Relaxed surfaces of TiNb3O6 (P6322)

Miller indices refer to the conventional cell with roughly a = 5.0 Å, c = 10.4 Å. A slab's termination, or an adsorbate's site, needn't be the most stable one. Unless it was free, the lattice is the bulk crystal's, which may come from another functional.

A (0001) slab (12 Nb, 24 O and 4 Ti atoms, net moment 4 μB), relaxed in r2SCAN:
40
Lattice="5.0504 0 0 0 8.7415 0 0 0 25.2412" pbc="T T F"
Ti 2.52 7.283 7.732
O 1.675 8.711 8.64
O 1.66 5.87 8.651
O 4.169 7.274 8.662
O 4.164 1.437 8.801
O 1.64 2.908 8.786
O 4.166 4.397 8.795
Nb 3.35 0.012 10.045
Nb 0.788 1.48 9.976
Nb 3.338 2.926 9.992
Nb 0.802 4.334 9.976
Nb 3.332 5.798 10.048
Nb 0.796 7.304 10.029
O 1.664 0.065 11.307
O 4.108 1.473 11.342
O 1.678 2.857 11.296
O 4.222 4.41 11.319
O 1.566 5.821 11.326
O 4.203 7.227 11.341
Ti 2.505 1.46 12.612
Ti 0.021 5.831 12.63
O 3.354 0.039 13.922
O 0.959 1.45 13.915
O 3.373 2.857 13.9
O 0.861 4.435 13.934
O 3.467 5.843 13.899
O 0.848 7.228 13.946
Nb 4.243 1.427 15.193
Nb 1.729 2.934 15.212
Nb 4.226 4.383 15.197
Nb 4.238 7.297 15.249
Nb 1.737 5.851 15.266
Nb 1.724 8.704 15.265
O 3.409 0.026 16.446
O 3.412 5.808 16.44
O 0.885 7.279 16.455
O 0.865 1.499 16.59
O 3.407 2.903 16.58
O 0.851 4.341 16.601
Ti 0.005 2.912 17.509

A (0001) slab (12 Nb, 24 O and 4 Ti atoms, net moment 5.3 μB), relaxed in r2SCAN with the first 20 atoms held:
40
Lattice="5.0504 0 0 0 8.7415 0 0 0 23.9331" pbc="T T F"
Nb 3.409 0 10.005
Nb 0.862 1.448 10.005
Nb 3.387 2.923 10.006
Nb 0.884 4.371 10.005
Nb 3.387 5.819 10.005
Nb 0.862 7.293 10.006
O 1.75 0.052 11.309
O 4.177 1.461 11.295
O 1.737 2.857 11.313
O 4.275 4.422 11.309
O 1.652 5.832 11.295
O 4.263 7.228 11.313
Ti 2.525 1.456 12.621
Ti 0 5.827 12.621
O 3.3 0.052 13.932
O 0.873 1.461 13.946
O 3.313 2.857 13.929
O 0.775 4.422 13.932
O 3.398 5.832 13.946
O 0.788 7.228 13.929
Ti 0.025 2.914 7.427
Ti 2.55 7.285 7.427
O 4.251 1.495 8.688
O 1.673 2.909 8.693
O 4.262 4.338 8.692
O 1.725 5.865 8.688
O 4.199 7.28 8.693
O 1.737 8.709 8.692
Nb 4.243 1.456 15.252
Nb 1.628 2.963 15.251
Nb 4.152 4.322 15.252
Nb 1.718 5.827 15.252
Nb 4.153 7.333 15.251
Nb 1.627 8.693 15.252
O 3.318 0.028 16.408
O 0.847 1.457 16.415
O 3.317 2.885 16.407
O 0.792 4.399 16.408
O 3.372 5.828 16.415
O 0.792 7.255 16.407
